Relaxed structures from a DFT study of the C11b MoSi2(110) / 28.2 O atoms per nm² / C11b MoSi2(110) junction

They can include metastable forms and reference structures, such as a clean host or a free molecule. Learned potentials proposed many of the starting structures, and made any amorphous part.

The stack (Mo44O20Si88), relaxed in r2SCAN under constraints:
152
Lattice="9.0348 0 0 4.4962 7.8366 0 0 0 42" pbc="T T F"
Si 1.114 0.645 6.5
Si 5.632 0.645 6.5
Mo 3.383 1.959 6.5
Mo 7.9 1.959 6.5
Si 5.651 3.273 6.5
Si 10.169 3.273 6.5
Si 3.362 4.564 6.5
Si 7.88 4.564 6.5
Mo 5.631 5.877 6.5
Mo 10.148 5.877 6.5
Si 7.899 7.191 6.5
Si 12.417 7.191 6.5
Mo 0 0 8.764
Mo 4.517 0 8.764
Si 2.268 1.314 8.764
Si 6.786 1.314 8.764
Si 4.497 2.604 8.764
Si 9.014 2.604 8.764
Mo 2.248 3.918 8.764
Mo 6.765 3.918 8.764
Si 4.517 5.232 8.764
Si 9.034 5.232 8.764
Si 6.745 6.523 8.764
Si 11.262 6.523 8.764
Si 1.119 0.65 11.036
Si 5.635 0.654 11.029
Mo 3.383 1.959 11.006
Mo 7.899 1.959 11.002
Si 5.643 3.272 11.046
Si 3.368 4.561 11.044
Si 7.887 4.563 11.038
Mo 5.63 5.874 11.001
Mo 10.15 5.877 11.007
Si 7.893 7.189 11.03
Si 12.417 7.187 11.033
Si 10.167 3.268 11.051
Mo 8.995 7.835 13.25
Mo 0.005 0.006 13.256
Si 2.27 1.316 13.324
Si 6.78 1.316 13.303
Si 4.502 2.622 13.341
Si 9.043 2.609 13.329
Mo 2.248 3.917 13.268
Mo 6.776 3.921 13.259
Si 4.468 5.203 13.349
Si 9.023 5.221 13.309
Si 6.749 6.527 13.274
Si 11.255 6.507 13.275
Mo 10.187 5.846 15.439
Si 5.631 0.621 15.52
Mo 7.887 1.916 15.483
Mo 3.458 1.973 15.541
Mo 5.534 5.881 15.457
Si 7.909 7.174 15.534
Si 12.341 7.181 15.451
Si 1.108 0.65 15.573
Si 5.698 3.278 15.605
Si 7.859 4.53 15.579
Si 10.223 3.265 15.651
Mo 3.41 4.569 16.196
Si 7.448 1.165 17.91
Si 4.73 6.384 17.851
Si 4.225 1.398 18.03
O 5.81 0.888 18.168
O 3.755 5.017 18.27
O 12.784 7.601 18.358
O 3.376 0.149 18.688
O 6.049 6.118 18.762
O 7.793 2.197 19.153
O 3.97 2.583 19.181
O 8.606 5.588 19.509
Si 7.391 6.676 19.47
Si 3.517 4.058 19.601
O 10.967 4.235 19.9
Si 9.588 4.811 20.546
O 9.547 1.08 20.702
Si 8.287 2.102 20.673
O 4.467 4.596 20.824
O 6.883 6.995 20.983
O 8.781 3.56 21.177
Si 1.621 0.41 21.647
O 7.092 1.662 21.691
O 9.937 5.822 21.754
O 2.796 1.478 21.99
Si 4.517 4.492 22.45
O 4.805 2.82 22.704
O 3.069 5.043 22.918
O 5.317 7.797 22.991
Si 6.444 1.959 23.167
Si 10.61 5.803 23.242
Si 3.789 1.529 23.287
O 5.722 5.035 23.403
Mo 5.337 0.102 24.724
Mo 7.269 4.016 24.686
Mo 0.699 0.202 24.834
Mo 7.433 1.461 25.516
Si 9.666 2.784 25.471
Si 2.886 4.044 25.524
Mo 9.707 5.316 25.523
Mo 2.896 1.468 25.569
Mo 5.221 5.39 25.554
Si 7.515 6.678 25.578
Si 12.026 6.703 25.557
Si 5.188 2.696 25.685
Si 1.772 0.786 27.711
Si 6.318 0.796 27.695
Si 8.556 4.724 27.681
Si 6.315 6.041 27.737
Si 10.801 6.038 27.728
Si 4.048 2.091 27.795
Si 8.591 2.103 27.754
Mo 6.342 3.435 27.762
Mo 10.845 3.417 27.783
Si 4.065 4.741 27.756
Mo 13.088 7.337 27.787
Mo 8.574 7.358 27.784
Si 0.678 0.153 30.019
Si 5.197 0.153 30.017
Mo 2.938 1.466 30.043
Mo 7.456 1.468 30.025
Si 5.212 2.78 30.002
Si 9.721 2.778 30.005
Si 2.919 4.075 30.018
Si 7.449 4.075 30.012
Mo 5.19 5.379 30.032
Mo 9.704 5.384 30.037
Si 7.458 6.697 29.984
Si 11.968 6.698 29.995
Si 1.827 0.821 32.278
Si 6.344 0.821 32.278
Si 4.056 2.111 32.278
Si 8.573 2.111 32.278
Mo 6.324 3.425 32.278
Mo 10.841 3.425 32.278
Si 4.075 4.739 32.278
Si 8.593 4.739 32.278
Si 6.304 6.03 32.278
Si 10.821 6.03 32.278
Mo 8.572 7.343 32.278
Mo 13.09 7.343 32.278
Si 0.673 0.152 34.542
Si 5.19 0.152 34.542
Mo 2.941 1.466 34.542
Mo 7.459 1.466 34.542
Si 5.21 2.78 34.542
Si 9.727 2.78 34.542
Si 2.921 4.07 34.542
Si 7.438 4.07 34.542
Mo 5.189 5.384 34.542
Mo 9.707 5.384 34.542
Si 7.458 6.698 34.542
Si 11.975 6.698 34.542

The stack (Mo44O20Si88), relaxed in r2SCAN under constraints:
152
Lattice="9.0348 0 0 4.4962 7.8366 0 0 0 42" pbc="T T F"
Si 1.114 0.645 6.5
Si 5.632 0.645 6.5
Mo 3.383 1.959 6.5
Mo 7.9 1.959 6.5
Si 5.651 3.273 6.5
Si 10.169 3.273 6.5
Si 3.362 4.564 6.5
Si 7.88 4.564 6.5
Mo 5.631 5.877 6.5
Mo 10.148 5.877 6.5
Si 7.899 7.191 6.5
Si 12.417 7.191 6.5
Mo 0 0 8.764
Mo 4.517 0 8.764
Si 2.268 1.314 8.764
Si 6.786 1.314 8.764
Si 4.497 2.604 8.764
Si 9.014 2.604 8.764
Mo 2.248 3.918 8.764
Mo 6.765 3.918 8.764
Si 4.517 5.232 8.764
Si 9.034 5.232 8.764
Si 6.745 6.523 8.764
Si 11.262 6.523 8.764
Si 1.119 0.65 11.037
Si 5.635 0.654 11.028
Mo 3.383 1.959 11.006
Mo 7.899 1.959 11.002
Si 5.643 3.272 11.046
Si 3.368 4.561 11.044
Si 7.887 4.563 11.038
Mo 5.63 5.874 11.001
Mo 10.15 5.877 11.007
Si 7.893 7.189 11.029
Si 12.417 7.187 11.033
Si 10.167 3.268 11.051
Mo 8.995 7.835 13.25
Mo 0.006 0.006 13.257
Si 2.27 1.316 13.324
Si 6.78 1.316 13.302
Si 4.502 2.622 13.341
Si 9.043 2.609 13.328
Mo 2.248 3.917 13.269
Mo 6.776 3.921 13.26
Si 9.023 5.221 13.308
Si 6.749 6.527 13.275
Si 11.256 6.507 13.275
Si 4.468 5.204 13.35
Mo 10.188 5.845 15.437
Si 5.632 0.62 15.514
Mo 7.888 1.916 15.482
Mo 3.46 1.973 15.543
Mo 5.533 5.88 15.459
Si 7.911 7.172 15.534
Si 12.34 7.18 15.45
Si 1.108 0.649 15.573
Si 5.698 3.279 15.606
Si 7.859 4.53 15.579
Si 10.223 3.265 15.652
Mo 3.408 4.568 16.198
Si 4.72 6.384 17.85
Si 7.454 1.17 17.906
Si 4.234 1.407 18.027
O 5.82 0.911 18.186
O 3.756 5.015 18.285
O 12.777 7.6 18.36
O 3.398 0.137 18.67
O 6.036 6.127 18.77
O 7.827 2.197 19.15
O 3.972 2.581 19.194
O 8.592 5.537 19.438
Si 7.405 6.658 19.433
Si 3.512 4.055 19.611
O 10.958 4.229 19.887
Si 9.573 4.795 20.498
O 0.667 1.128 20.596
Si 8.381 2.071 20.645
O 4.41 4.604 20.871
O 6.96 6.973 20.969
O 8.787 3.556 21.178
Si 1.716 0.425 21.588
O 9.923 5.894 21.647
O 7.275 1.505 21.694
O 2.92 1.462 21.919
Si 4.679 4.31 22.446
O 5.061 2.657 22.553
O 0.87 0.024 22.914
Si 6.53 1.769 23.126
Si 3.878 1.497 23.233
O 3.254 4.416 23.195
Si 9.725 6.242 23.204
O 5.888 4.984 23.299
Mo 5.299 0.221 24.729
Mo 7.385 4.116 24.673
Mo 0.749 0.304 24.757
Si 2.906 4.158 24.858
Si 9.756 2.875 25.437
Mo 9.679 5.379 25.439
Mo 2.929 1.565 25.502
Mo 7.499 1.603 25.452
Mo 5.287 5.49 25.481
Si 12.05 6.767 25.478
Si 5.19 2.838 25.622
Si 7.487 6.787 25.567
Si 1.812 0.883 27.64
Si 6.361 0.881 27.612
Si 4.088 4.827 27.637
Si 8.601 4.8 27.646
Si 10.854 6.114 27.64
Si 4.075 2.2 27.709
Si 8.633 2.192 27.692
Mo 6.388 3.529 27.683
Mo 10.868 3.511 27.729
Si 6.345 6.128 27.692
Mo 8.626 7.431 27.711
Mo 13.132 7.423 27.7
Si 0.719 0.243 29.946
Si 5.242 0.244 29.942
Si 5.251 2.868 29.921
Si 9.769 2.872 29.915
Si 2.966 4.168 29.945
Si 7.489 4.161 29.945
Si 7.502 6.788 29.918
Si 12.008 6.786 29.91
Mo 2.984 1.553 29.968
Mo 7.496 1.556 29.955
Mo 5.229 5.469 29.957
Mo 9.746 5.478 29.969
Si 1.87 0.91 32.204
Si 6.388 0.91 32.204
Si 4.099 2.201 32.204
Si 8.616 2.201 32.204
Mo 6.367 3.515 32.204
Mo 10.885 3.515 32.204
Si 4.118 4.829 32.204
Si 8.636 4.829 32.204
Si 6.347 6.119 32.204
Si 10.864 6.119 32.204
Mo 8.615 7.433 32.204
Mo 13.133 7.433 32.204
Si 0.716 0.242 34.468
Si 5.234 0.242 34.468
Mo 2.985 1.556 34.468
Mo 7.502 1.556 34.468
Si 5.253 2.869 34.468
Si 9.771 2.869 34.468
Si 2.964 4.16 34.468
Si 7.482 4.16 34.468
Mo 5.233 5.474 34.468
Mo 9.75 5.474 34.468
Si 7.501 6.788 34.468
Si 12.019 6.788 34.468

The stack (Mo44O20Si88), relaxed in r2SCAN under constraints:
152
Lattice="9.0348 0 0 4.4962 7.8366 0 0 0 42" pbc="T T F"
Si 1.114 0.645 6.5
Si 5.632 0.645 6.5
Mo 3.383 1.959 6.5
Mo 7.9 1.959 6.5
Si 5.651 3.273 6.5
Si 10.169 3.273 6.5
Si 3.362 4.564 6.5
Si 7.88 4.564 6.5
Mo 5.631 5.877 6.5
Mo 10.148 5.877 6.5
Si 7.899 7.191 6.5
Si 12.417 7.191 6.5
Mo 0 0 8.764
Mo 4.517 0 8.764
Si 2.268 1.314 8.764
Si 6.786 1.314 8.764
Si 4.497 2.604 8.764
Si 9.014 2.604 8.764
Mo 2.248 3.918 8.764
Mo 6.765 3.918 8.764
Si 4.517 5.232 8.764
Si 9.034 5.232 8.764
Si 6.745 6.523 8.764
Si 11.262 6.523 8.764
Si 1.119 0.649 11.037
Si 5.636 0.653 11.027
Mo 3.383 1.96 11.005
Mo 7.899 1.959 11.003
Si 5.644 3.274 11.045
Si 10.167 3.268 11.049
Si 3.369 4.562 11.045
Si 7.887 4.563 11.039
Mo 5.631 5.874 11.001
Mo 10.15 5.876 11.007
Si 7.892 7.187 11.028
Si 12.418 7.186 11.035
Mo 8.997 7.833 13.244
Mo 0.006 0.003 13.258
Si 2.267 1.312 13.318
Si 6.783 1.316 13.302
Si 4.504 2.622 13.326
Si 9.041 2.609 13.331
Mo 2.248 3.918 13.269
Mo 6.775 3.923 13.265
Si 9.022 5.222 13.309
Si 6.746 6.524 13.278
Si 11.259 6.508 13.275
Si 4.468 5.202 13.367
Mo 10.186 5.85 15.433
Si 5.634 0.621 15.494
Mo 7.883 1.914 15.491
Mo 3.455 1.967 15.511
Mo 5.551 5.89 15.489
Si 7.916 7.168 15.533
Si 12.35 7.185 15.464
Si 1.107 0.653 15.583
Si 5.698 3.272 15.608
Si 10.221 3.265 15.641
Si 7.855 4.53 15.597
Mo 3.415 4.563 16.138
Si 7.397 1.161 17.934
Si 4.727 6.367 17.906
Si 4.13 1.315 17.962
O 5.749 1.025 18.237
O 3.755 4.941 18.207
O 12.662 7.532 18.314
O 7.949 7.775 18.564
O 3.467 2.435 19.02
O 5.924 6.212 19.027
O 7.839 2.141 19.192
Si 3.414 3.962 19.497
Si 7.385 6.686 19.586
O 8.489 5.492 19.747
O 11.041 4.528 20.065
O 4.647 4.116 20.533
O 9.376 0.694 20.686
Si 8.363 1.956 20.695
Si 9.578 4.793 20.746
O 7.073 7.269 21.094
O 9.071 3.325 21.186
Si 5.61 7.59 21.732
O 7.217 1.651 21.804
Si 4.898 4.597 22.042
O 9.715 5.737 22.06
O 4.869 6.191 22.086
O 6.291 3.978 22.686
O 3.637 3.978 22.889
O 4.97 1.762 23.039
O 1.112 0.581 23.118
Si 6.585 2.34 23.132
Si 8.992 6.222 23.475
Si 3.638 2.554 23.681
Mo 5.114 0.429 24.936
Mo 7.442 4.609 24.857
Mo 0.716 0.602 24.952
Mo 7.43 1.899 25.571
Si 9.645 3.23 25.724
Si 11.977 7.177 25.699
Mo 2.896 1.909 25.803
Si 5.237 3.263 25.812
Si 2.892 4.553 25.793
Mo 9.688 5.796 25.837
Mo 5.229 5.882 25.835
Si 7.394 7.132 25.8
Si 6.309 1.239 27.819
Si 8.545 2.53 27.932
Si 8.531 5.137 27.92
Si 1.751 1.228 27.956
Si 4.052 2.534 27.989
Mo 6.31 3.848 27.994
Mo 10.824 3.847 28.003
Si 4.055 5.174 27.986
Si 6.297 6.476 27.976
Si 10.822 6.493 27.99
Mo 8.58 7.791 27.964
Mo 13.065 7.784 27.995
Si 0.659 0.591 30.231
Si 5.185 0.594 30.216
Mo 7.442 1.903 30.244
Si 5.199 3.208 30.208
Si 9.7 3.21 30.217
Si 2.907 4.509 30.243
Si 7.433 4.508 30.232
Mo 5.176 5.821 30.248
Mo 9.689 5.822 30.247
Si 7.448 7.136 30.206
Si 11.954 7.143 30.211
Mo 2.924 1.899 30.254
Si 1.813 1.257 32.492
Si 6.33 1.257 32.492
Si 4.041 2.547 32.492
Si 8.558 2.547 32.492
Mo 6.31 3.861 32.492
Mo 10.827 3.861 32.492
Si 4.061 5.175 32.492
Si 8.578 5.175 32.492
Si 6.289 6.466 32.492
Si 10.807 6.466 32.492
Mo 8.558 7.779 32.492
Mo 13.075 7.779 32.492
Si 0.658 0.588 34.756
Si 5.176 0.588 34.756
Mo 2.927 1.902 34.756
Mo 7.444 1.902 34.756
Si 5.195 3.216 34.756
Si 9.713 3.216 34.756
Si 2.906 4.506 34.756
Si 7.424 4.506 34.756
Mo 5.175 5.82 34.756
Mo 9.692 5.82 34.756
Si 7.443 7.134 34.756
Si 11.961 7.134 34.756

The stack (Mo44O20Si88), relaxed in r2SCAN under constraints:
152
Lattice="9.0348 0 0 4.4962 7.8366 0 0 0 42" pbc="T T F"
Si 1.114 0.645 6.5
Si 5.632 0.645 6.5
Mo 3.383 1.959 6.5
Mo 7.9 1.959 6.5
Si 5.651 3.273 6.5
Si 10.169 3.273 6.5
Si 3.362 4.564 6.5
Si 7.88 4.564 6.5
Mo 5.631 5.877 6.5
Mo 10.148 5.877 6.5
Si 7.899 7.191 6.5
Si 12.417 7.191 6.5
Mo 0 0 8.764
Mo 4.517 0 8.764
Si 2.268 1.314 8.764
Si 6.786 1.314 8.764
Si 4.497 2.604 8.764
Si 9.014 2.604 8.764
Mo 2.248 3.918 8.764
Mo 6.765 3.918 8.764
Si 4.517 5.232 8.764
Si 9.034 5.232 8.764
Si 6.745 6.523 8.764
Si 11.262 6.523 8.764
Si 5.639 0.649 11.034
Mo 3.386 1.961 11.002
Mo 7.896 1.963 11.005
Si 5.647 3.27 11.04
Si 10.163 3.266 11.029
Si 3.365 4.565 11.033
Si 7.886 4.564 11.043
Mo 5.633 5.873 11.002
Mo 10.151 5.877 11.018
Si 7.895 7.192 11.02
Si 12.412 7.188 11.042
Si 1.115 0.649 11.053
Mo 4.51 0.002 13.248
Mo 0.009 0.008 13.254
Si 2.265 1.314 13.312
Si 6.792 1.304 13.311
Si 4.497 2.608 13.323
Si 9.023 2.605 13.315
Mo 2.243 3.909 13.26
Mo 6.771 3.926 13.289
Si 4.486 5.239 13.286
Si 9.039 5.234 13.301
Si 6.763 6.534 13.275
Si 11.301 6.542 13.369
Mo 5.592 5.887 15.438
Si 5.621 0.601 15.484
Mo 7.85 1.908 15.51
Mo 3.412 1.957 15.531
Si 3.338 4.571 15.523
Mo 10.164 5.883 15.461
Si 7.902 7.183 15.538
Si 1.107 0.64 15.557
Si 5.644 3.253 15.572
Si 10.186 3.268 15.576
Si 7.894 4.529 15.558
Mo 12.434 7.212 16.312
Si 5.599 5.398 17.717
Si 7.25 1.347 18.012
Si 4.048 1.496 18.072
O 12.185 7.531 18.125
O 5.666 1.334 18.384
O 3.344 0.079 18.575
O 4.366 4.833 18.572
O 6.816 5.49 18.757
O 8.003 2.069 19.273
O 3.646 2.483 19.353
Si 7.717 6.613 19.487
O 9.16 5.919 19.652
Si 3.773 4.003 19.822
O 11.329 4.548 20.091
Si 9.915 4.95 20.681
O 0.931 1.223 20.794
Si 8.626 2.131 20.751
O 6.969 6.902 20.9
O 9.019 3.671 21.081
O 4.722 4.323 21.121
Si 1.918 0.347 21.714
O 7.581 1.633 21.893
O 10.17 5.857 21.995
O 3.249 1.187 22.119
Si 4.888 4.113 22.71
O 5.307 2.47 22.862
O 5.593 7.752 23.054
Si 6.943 1.915 23.38
O 3.444 4.212 23.423
Si 4.143 1.268 23.479
Si 9.944 6.1 23.547
O 6.054 4.849 23.571
Mo 0.957 0.111 24.922
Mo 7.586 3.928 24.916
Mo 5.532 0.071 25.061
Si 3.102 3.963 25.092
Mo 7.704 1.343 25.707
Mo 3.145 1.384 25.742
Si 9.957 2.667 25.693
Mo 9.895 5.187 25.724
Mo 5.496 5.311 25.721
Si 12.269 6.549 25.722
Si 7.699 6.611 25.807
Si 5.413 2.666 25.882
Si 2.027 0.698 27.884
Si 6.574 0.699 27.875
Si 8.84 2.004 27.949
Mo 6.598 3.347 27.948
Si 4.299 4.642 27.887
Si 8.813 4.612 27.91
Si 6.56 5.943 27.931
Si 11.071 5.926 27.896
Si 4.286 2.015 27.963
Mo 2.043 3.316 27.983
Mo 4.311 7.235 27.954
Mo 8.841 7.251 27.957
Si 0.933 0.056 30.194
Si 5.454 0.057 30.192
Mo 3.198 1.363 30.223
Mo 7.708 1.368 30.211
Si 5.463 2.681 30.174
Si 9.983 2.682 30.168
Si 3.18 3.979 30.197
Si 7.701 3.977 30.2
Mo 5.443 5.282 30.21
Mo 9.958 5.292 30.221
Si 7.713 6.601 30.168
Si 12.224 6.598 30.162
Si 2.084 0.723 32.457
Si 6.601 0.723 32.457
Si 4.312 2.014 32.457
Si 8.83 2.014 32.457
Mo 2.063 3.328 32.457
Mo 6.581 3.328 32.457
Si 4.332 4.642 32.457
Si 8.849 4.642 32.457
Si 6.56 5.932 32.457
Si 11.078 5.932 32.457
Mo 4.311 7.246 32.457
Mo 8.829 7.246 32.457
Si 0.929 0.055 34.721
Si 5.447 0.055 34.721
Mo 3.198 1.369 34.721
Mo 7.715 1.369 34.721
Si 5.466 2.682 34.721
Si 9.984 2.682 34.721
Si 3.177 3.973 34.721
Si 7.695 3.973 34.721
Mo 5.446 5.287 34.721
Mo 9.963 5.287 34.721
Si 7.714 6.601 34.721
Si 12.232 6.601 34.721

The stack (Mo44O20Si88), relaxed in r2SCAN under constraints:
152
Lattice="9.0348 0 0 4.4962 7.8366 0 0 0 42" pbc="T T F"
Si 1.114 0.645 6.5
Si 5.632 0.645 6.5
Mo 3.383 1.959 6.5
Mo 7.9 1.959 6.5
Si 5.651 3.273 6.5
Si 10.169 3.273 6.5
Si 3.362 4.564 6.5
Si 7.88 4.564 6.5
Mo 5.631 5.877 6.5
Mo 10.148 5.877 6.5
Si 7.899 7.191 6.5
Si 12.417 7.191 6.5
Mo 0 0 8.764
Mo 4.517 0 8.764
Si 2.268 1.314 8.764
Si 6.786 1.314 8.764
Si 4.497 2.604 8.764
Si 9.014 2.604 8.764
Mo 2.248 3.918 8.764
Mo 6.765 3.918 8.764
Si 4.517 5.232 8.764
Si 9.034 5.232 8.764
Si 6.745 6.523 8.764
Si 11.262 6.523 8.764
Si 1.118 0.649 11.036
Si 5.637 0.654 11.028
Mo 3.382 1.961 11.005
Mo 7.899 1.959 11.004
Si 5.645 3.273 11.045
Si 10.166 3.268 11.049
Si 3.368 4.562 11.045
Si 7.887 4.562 11.039
Mo 5.631 5.874 11.002
Mo 10.15 5.876 11.007
Si 7.893 7.188 11.027
Si 12.418 7.187 11.034
Mo 8.998 7.834 13.242
Mo 0.006 0.007 13.26
Si 2.267 1.311 13.315
Si 6.788 1.319 13.31
Si 4.508 2.622 13.325
Si 9.039 2.608 13.341
Mo 6.778 3.919 13.266
Mo 11.282 3.919 13.272
Si 9.021 5.222 13.306
Si 6.747 6.524 13.272
Si 11.259 6.511 13.274
Si 4.467 5.202 13.361
Mo 10.178 5.858 15.427
Si 5.634 0.622 15.497
Mo 7.889 1.914 15.521
Mo 3.458 1.966 15.503
Mo 5.55 5.889 15.476
Si 7.909 7.167 15.524
Si 12.348 7.192 15.464
Si 1.112 0.648 15.584
Si 5.702 3.271 15.614
Si 10.219 3.264 15.647
Si 7.855 4.534 15.598
Mo 3.411 4.566 16.074
Si 4.149 1.264 17.915
Si 4.701 6.316 17.889
Si 7.4 1.113 17.995
O 5.747 0.879 18.2
O 3.711 4.904 18.155
O 12.701 7.508 18.373
O 7.851 7.756 18.446
O 3.634 2.39 19.033
O 5.901 6.099 18.982
O 7.713 2.026 19.356
Si 3.292 3.906 19.398
Si 7.303 6.707 19.525
O 10.765 4.225 19.661
O 8.454 5.581 19.762
O 4.205 4.333 20.643
Si 9.563 4.767 20.602
Si 8.148 2.051 20.893
O 6.966 7.4 20.945
O 9.137 0.804 21.192
O 8.884 3.459 21.257
O 10.13 5.652 21.836
Si 1.468 0.357 21.914
O 6.946 2.123 22.009
Si 4.509 4.401 22.207
O 2.263 1.69 22.409
O 6.107 4.577 22.453
O 3.496 5.491 22.833
O 4.285 2.99 22.982
Si 7.005 3.35 23.123
Si 10.99 5.943 23.196
O 5.669 7.31 23.229
Si 3.348 1.829 23.61
Mo 5.783 7.397 25.108
Mo 10.403 7.405 25.088
Mo 8.082 3.481 25.308
Si 1.31 2.237 25.749
Mo 3.585 0.928 25.807
Si 5.877 2.223 25.772
Mo 10.386 4.851 25.821
Si 8.11 6.166 25.822
Mo 8.089 0.876 25.853
Si 3.576 3.569 25.882
Mo 5.86 4.892 25.902
Si 3.602 6.176 25.85
Si 2.422 0.23 27.983
Si 6.958 0.234 28.006
Si 4.73 1.536 28.037
Mo 2.46 2.851 28.047
Si 9.2 4.162 27.967
Si 6.964 5.481 28.029
Si 11.454 5.477 28.049
Si 9.226 1.54 28.051
Mo 6.979 2.856 28.053
Si 4.722 4.184 28.074
Mo 4.697 6.785 28.092
Mo 9.217 6.793 28.075
Mo 3.582 0.908 30.325
Mo 8.101 0.906 30.32
Si 1.332 2.214 30.299
Si 5.856 2.213 30.291
Si 3.568 3.507 30.307
Si 8.09 3.51 30.291
Mo 5.835 4.818 30.322
Mo 10.352 4.815 30.321
Si 3.579 6.138 30.297
Si 8.103 6.137 30.276
Si 5.823 7.429 30.306
Si 10.333 7.43 30.304
Si 2.473 0.258 32.567
Si 6.991 0.258 32.567
Si 4.702 1.549 32.567
Si 9.219 1.549 32.567
Mo 2.453 2.862 32.567
Mo 6.97 2.862 32.567
Si 4.721 4.176 32.567
Si 9.239 4.176 32.567
Si 6.95 5.467 32.567
Si 11.467 5.467 32.567
Mo 4.701 6.781 32.567
Mo 9.218 6.781 32.567
Mo 3.587 0.903 34.831
Mo 8.105 0.903 34.831
Si 1.338 2.217 34.831
Si 5.856 2.217 34.831
Si 3.567 3.508 34.831
Si 8.084 3.508 34.831
Mo 5.835 4.822 34.831
Mo 10.353 4.822 34.831
Si 3.587 6.135 34.831
Si 8.104 6.135 34.831
Si 5.815 7.426 34.831
Si 10.332 7.426 34.831

The stack (Mo43O20Si86), relaxed in r2SCAN under constraints:
149
Lattice="9.0348 0 0 4.4962 7.8366 0 0 0 42" pbc="T T F"
Si 1.114 0.645 6.5
Si 5.632 0.645 6.5
Mo 3.383 1.959 6.5
Mo 7.9 1.959 6.5
Si 5.651 3.273 6.5
Si 10.169 3.273 6.5
Si 3.362 4.564 6.5
Si 7.88 4.564 6.5
Mo 5.631 5.877 6.5
Mo 10.148 5.877 6.5
Si 7.899 7.191 6.5
Si 12.417 7.191 6.5
Mo 0 0 8.764
Mo 4.517 0 8.764
Si 2.268 1.314 8.764
Si 6.786 1.314 8.764
Si 4.497 2.604 8.764
Si 9.014 2.604 8.764
Mo 2.248 3.918 8.764
Mo 6.765 3.918 8.764
Si 4.517 5.232 8.764
Si 9.034 5.232 8.764
Si 6.745 6.523 8.764
Si 11.262 6.523 8.764
Si 5.63 0.647 11.021
Si 1.13 0.652 11.039
Mo 3.379 1.957 11.016
Mo 7.901 1.964 11.003
Si 5.64 3.272 11.024
Si 3.36 4.563 11.037
Si 7.883 4.565 11.023
Mo 5.633 5.875 11.009
Mo 10.145 5.877 11.001
Si 12.423 7.191 11.036
Si 10.162 3.265 11.057
Si 7.884 7.188 11.051
Si 6.791 1.328 13.246
Mo 6.765 3.917 13.235
Mo 13.501 7.835 13.22
Si 4.492 2.624 13.301
Mo 2.247 3.911 13.294
Si 4.527 5.241 13.292
Si 8.985 5.217 13.268
Si 11.284 6.524 13.253
Mo 8.988 7.832 13.27
Si 2.264 1.295 13.432
Si 9.048 2.562 13.376
Si 6.752 6.563 13.399
Si 5.68 0.641 15.369
Mo 10.108 5.918 15.42
Mo 7.838 1.965 15.49
Si 5.669 3.297 15.485
Si 7.816 4.608 15.547
Si 3.358 4.711 15.488
Mo 5.615 5.913 15.505
Si 12.388 7.242 15.463
Mo 3.508 2.005 15.564
Si 9.965 3.433 15.623
Mo 7.899 7.273 15.975
O 1.768 2.407 16.728
O 5.957 7.521 16.854
Si 9.684 1.135 17.133
O 3.742 0.843 17.443
Si 10.353 6.017 17.914
O 10.492 7.612 18.377
Si 4.856 0.877 18.637
O 5.458 2.373 18.631
O 8.986 5.415 18.632
O 9.552 1.33 18.774
O 11.557 5.312 18.78
O 5.018 4.948 19.255
Si 5.719 3.556 19.701
O 7.301 3.764 19.756
Si 3.665 5.639 19.86
Si 8.542 4.74 20.024
O 12.807 7.244 20.048
Si 0.461 0.478 20.147
O 4.219 0.553 20.078
O 6.304 7.483 20.376
O 9.681 3.86 20.711
Si 7.779 7.465 20.99
O 5.139 3.085 21.133
O 8.204 5.92 21.067
O 3.443 5.049 21.346
O 9.328 1.397 21.534
O 2.586 2.679 21.753
Si 10.017 2.929 21.992
Si 3.903 3.634 22.085
O 3.358 0.173 22.503
Mo 9.136 0.957 23.732
Mo 4.672 0.971 23.799
Si 4.625 6.201 24.338
Si 6.88 2.304 24.379
Mo 9.189 3.527 24.44
Si 6.937 4.907 24.382
Si 11.446 4.918 24.446
Si 9.186 6.134 24.427
Mo 6.9 7.53 24.441
Mo 4.603 3.56 24.519
Mo 11.421 7.571 24.493
Si 2.391 2.258 24.567
Si 3.558 0.32 26.553
Si 8.07 0.317 26.611
Si 8.046 2.909 26.648
Mo 1.247 1.599 26.702
Mo 5.781 1.618 26.685
Si 3.539 2.92 26.697
Si 5.789 4.241 26.675
Si 10.284 4.224 26.669
Mo 3.517 5.531 26.708
Mo 8.035 5.537 26.69
Si 5.756 6.855 26.66
Si 10.298 6.865 26.68
Si 4.663 0.963 28.912
Si 9.181 0.961 28.93
Si 2.38 2.248 28.919
Si 6.902 2.257 28.913
Si 6.916 4.884 28.933
Si 11.431 4.882 28.935
Si 4.635 6.181 28.93
Si 9.148 6.185 28.926
Mo 4.651 3.571 28.958
Mo 9.167 3.572 28.953
Mo 6.898 7.486 28.951
Mo 11.415 7.491 28.951
Si 3.516 0.297 31.197
Si 8.034 0.297 31.197
Mo 1.267 1.611 31.197
Mo 5.785 1.611 31.197
Si 3.536 2.925 31.197
Si 8.053 2.925 31.197
Si 5.764 4.215 31.197
Si 10.282 4.215 31.197
Mo 3.515 5.529 31.197
Mo 8.033 5.529 31.197
Si 5.784 6.843 31.197
Si 10.301 6.843 31.197
Si 4.67 0.965 33.461
Si 9.188 0.965 33.461
Si 2.381 2.256 33.461
Si 6.899 2.256 33.461
Mo 4.65 3.57 33.461
Mo 9.167 3.57 33.461
Si 6.918 4.884 33.461
Si 11.436 4.884 33.461
Si 4.63 6.174 33.461
Si 9.147 6.174 33.461
Mo 6.898 7.488 33.461
Mo 11.415 7.488 33.461
